Relaxed surfaces of C5Hf6Bi2Ca (R-3m)

Miller indices refer to the conventional cell with roughly a = 3.3 Å, c = 68.7 Å. A slab's termination, or an adsorbate's site, needn't be the most stable one. Unless it was free, the lattice is the bulk crystal's, which may come from another functional.

A (0001) slab (4 Bi, 10 C, 2 Ca and 12 Hf atoms), relaxed in r2SCAN:
28
Lattice="3.3607 0 0 0 5.8209 0 0 0 38.4982" pbc="T T F"
Ca 0 5.777 7.597
Bi 1.68 0.961 10.328
Bi 0 3.865 10.312
Hf 0 1.945 12.764
Hf 1.68 4.847 12.775
C 0 0.003 13.884
C 1.68 2.908 13.885
Hf 1.68 0.97 15.341
Hf 0 3.879 15.344
C 0 1.94 16.586
C 1.68 4.85 16.587
Hf 0 0 17.943
Hf 1.68 2.91 17.943
C 1.68 0.97 19.249
C 0 3.881 19.249
Hf 0 1.94 20.556
Hf 1.68 4.851 20.555
C 0 0 21.912
C 1.68 2.911 21.912
Hf 1.68 0.97 23.157
Hf 0 3.882 23.154
C 0 1.938 24.614
C 1.68 4.853 24.613
Hf 1.68 2.914 25.724
Hf 0 5.816 25.734
Bi 1.68 0.979 28.171
Bi 0 3.896 28.186
Ca 0 1.984 30.901

A (0001) slab (2 Bi, 5 C, 1 Ca and 6 Hf atoms, net moment 0.2 μB), relaxed in r2SCAN with the first 9 atoms held:
14
Lattice="3.3607 0 0 -1.6803 2.9104 0 0 0 35.6776" pbc="T T F"
Hf 0 0 12.525
C 1.68 0.97 13.766
Hf 0 1.94 15.124
C 0 0 16.429
Hf 1.68 0.97 17.733
C 0 1.94 19.091
Hf 0 0 20.332
C 1.68 0.97 21.794
Hf 0 1.94 22.901
Bi 0 0 7.446
Hf 1.68 0.97 9.946
C 0 1.94 11.069
Bi 0 0 25.338
Ca 1.68 0.97 28.196

A (0001) slab (8 Bi, 20 C, 4 Ca and 24 Hf atoms, net moment 0.8 μB), relaxed in r2SCAN with the first 44 atoms held:
56
Lattice="3.3607 0 0 0 11.6417 0 0 0 38.4982" pbc="T T F"
Hf 0 1.94 12.777
Hf 1.68 4.851 12.777
Hf 0 7.761 12.777
Hf 1.68 10.672 12.777
C 0 0 13.883
C 1.68 2.91 13.883
C 0 5.821 13.883
C 1.68 8.731 13.883
Hf 1.68 0.97 15.345
Hf 0 3.881 15.345
Hf 1.68 6.791 15.345
Hf 0 9.701 15.345
C 0 1.94 16.587
C 1.68 4.851 16.587
C 0 7.761 16.587
C 1.68 10.672 16.587
Hf 0 0 17.944
Hf 1.68 2.91 17.944
Hf 0 5.821 17.944
Hf 1.68 8.731 17.944
C 1.68 0.97 19.249
C 0 3.881 19.249
C 1.68 6.791 19.249
C 0 9.701 19.249
Hf 0 1.94 20.554
Hf 1.68 4.851 20.554
Hf 0 7.761 20.554
Hf 1.68 10.672 20.554
C 0 0 21.911
C 1.68 2.91 21.911
C 0 5.821 21.911
C 1.68 8.731 21.911
Hf 1.68 0.97 23.153
Hf 0 3.881 23.153
Hf 1.68 6.791 23.153
Hf 0 9.701 23.153
C 0 1.94 24.615
C 1.68 4.851 24.615
C 0 7.761 24.615
C 1.68 10.672 24.615
Hf 0 0 25.721
Hf 1.68 2.91 25.721
Hf 0 5.821 25.721
Hf 1.68 8.731 25.721
Ca 0 2.07 7.54
Ca 0 6.062 7.503
Ca 1.68 10.022 7.471
Bi 1.68 0.968 10.304
Bi 0 3.903 10.33
Bi 1.68 6.785 10.337
Bi 0 9.686 10.338
Bi 1.68 0.943 28.14
Bi 0 3.941 28.162
Bi 1.68 6.826 28.222
Bi 0 9.667 28.218
Ca 0 2.016 30.84
